Relaxed structures: TiNi2ZnAl4

In TiNi2ZnAl4, one Ti atom in 4 was replaced by Sc, V or Ta. All runs used one cell of 32 atoms, in which the atoms and the lattice relaxed.

Sc substituting for Ti in TiNi2ZnAl4 (I4/mmm), 1 in 4, relaxed in r2SCAN:
{"group": "C2/m", "cell": {"a": 11.134, "b": 11.126, "c": 7.628, "beta": 111.42}, "sites": [["Al", "8j", 0.0541, 0.3753, 0.7163], ["Al", "8j", 0.0552, 0.1263, 0.7119], ["Al", "8j", 0.1962, 0.3755, 0.2845], ["Al", "8j", 0.1989, 0.1266, 0.2874], ["Ni", "4i", 0.1186, 0.5, 0.4776], ["Ni", "4i", 0.1191, 0, 0.4732], ["Ni", "8j", 0.1299, 0.2507, 0.5197], ["Sc", "2a", 0, 0, 0], ["Ti", "2b", 0, 0.5, 0], ["Ti", "4e", 0.25, 0.25, 0], ["Zn", "4g", 0, 0.2533, 0], ["Zn", "4i", 0.247, 0.5, 0.0009]]}

Sc substituting for Ti in TiNi2ZnAl4 (I4/mmm), 1 in 4, relaxed in PBEsol (doubtful: it relaxed to a cell whose proportions differ from the given one's by over 8%):
{"group": "C2/m", "cell": {"a": 11.109, "b": 11.102, "c": 7.611, "beta": 111.42}, "sites": [["Al", "8j", 0.0542, 0.3753, 0.717], ["Al", "8j", 0.0554, 0.1262, 0.7132], ["Al", "8j", 0.196, 0.3755, 0.2837], ["Al", "8j", 0.1984, 0.1265, 0.2862], ["Ni", "4i", 0.1188, 0.5, 0.4779], ["Ni", "4i", 0.1191, 0, 0.4735], ["Ni", "8j", 0.1299, 0.2506, 0.5198], ["Sc", "2a", 0, 0, 0], ["Ti", "2b", 0, 0.5, 0], ["Ti", "4e", 0.25, 0.25, 0], ["Zn", "4g", 0, 0.2531, 0], ["Zn", "4i", 0.2471, 0.5, 0.0007]]}

V substituting for Ti in TiNi2ZnAl4 (I4/mmm), 1 in 4, relaxed in r2SCAN:
{"group": "C2/m", "cell": {"a": 11.042, "b": 11.041, "c": 7.545, "beta": 111.46}, "sites": [["Al", "8j", 0.0543, 0.1243, 0.7211], ["Al", "8j", 0.0545, 0.3747, 0.7172], ["Al", "8j", 0.1941, 0.1242, 0.2799], ["Al", "8j", 0.1956, 0.3746, 0.2819], ["Ni", "4i", 0.1195, 0, 0.4809], ["Ni", "4i", 0.1205, 0.5, 0.479], ["Ni", "8j", 0.1301, 0.2492, 0.5206], ["Ti", "2b", 0, 0.5, 0], ["Ti", "4e", 0.25, 0.25, 0], ["V", "2a", 0, 0, 0], ["Zn", "4g", 0, 0.2484, 0], ["Zn", "4i", 0.2485, 0, 0.0002]]}

V substituting for Ti in TiNi2ZnAl4 (I4/mmm), 1 in 4, relaxed in PBEsol (doubtful: it relaxed to a cell whose proportions differ from the given one's by over 8%):
{"group": "C2/m", "cell": {"a": 11.016, "b": 11.016, "c": 7.538, "beta": 111.43}, "sites": [["Al", "8j", 0.0543, 0.1243, 0.7215], ["Al", "8j", 0.0547, 0.3747, 0.7178], ["Al", "8j", 0.194, 0.1242, 0.2796], ["Al", "8j", 0.1954, 0.3745, 0.2813], ["Ni", "4i", 0.1197, 0, 0.4816], ["Ni", "4i", 0.1205, 0.5, 0.4792], ["Ni", "8j", 0.1301, 0.2492, 0.5205], ["Ti", "2b", 0, 0.5, 0], ["Ti", "4e", 0.25, 0.25, 0], ["V", "2a", 0, 0, 0], ["Zn", "4g", 0, 0.2485, 0], ["Zn", "4i", 0.2485, 0, 0.0002]]}

Ta substituting for Ti in TiNi2ZnAl4 (I4/mmm), 1 in 4, relaxed in r2SCAN:
{"group": "C2/m", "cell": {"a": 11.078, "b": 11.079, "c": 7.578, "beta": 111.44}, "sites": [["Al", "8j", 0.0541, 0.375, 0.7166], ["Al", "8j", 0.0544, 0.1252, 0.717], ["Al", "8j", 0.1958, 0.1252, 0.2831], ["Al", "8j", 0.1959, 0.375, 0.2835], ["Ni", "4i", 0.1197, 0, 0.4795], ["Ni", "4i", 0.12, 0.5, 0.4795], ["Ni", "8j", 0.1302, 0.2499, 0.5207], ["Ta", "2a", 0, 0, 0], ["Ti", "2b", 0, 0.5, 0], ["Ti", "4e", 0.25, 0.25, 0], ["Zn", "4g", 0, 0.2517, 0], ["Zn", "4i", 0.2484, 0.5, 0.0002]]}

Ta substituting for Ti in TiNi2ZnAl4 (I4/mmm), 1 in 4, relaxed in PBEsol (doubtful: it relaxed to a cell whose proportions differ from the given one's by over 8%):
{"group": "C2/m", "cell": {"a": 11.054, "b": 11.055, "c": 7.569, "beta": 111.42}, "sites": [["Al", "8j", 0.0543, 0.375, 0.7174], ["Al", "8j", 0.0545, 0.1252, 0.7174], ["Al", "8j", 0.1956, 0.375, 0.2826], ["Al", "8j", 0.1958, 0.1252, 0.2827], ["Ni", "4i", 0.1199, 0, 0.4799], ["Ni", "4i", 0.12, 0.5, 0.4795], ["Ni", "8j", 0.1301, 0.2499, 0.5205], ["Ta", "2a", 0, 0, 0], ["Ti", "2b", 0, 0.5, 0], ["Ti", "4e", 0.25, 0.25, 0], ["Zn", "4g", 0, 0.2516, 0], ["Zn", "4i", 0.2485, 0.5, 0.0002]]}
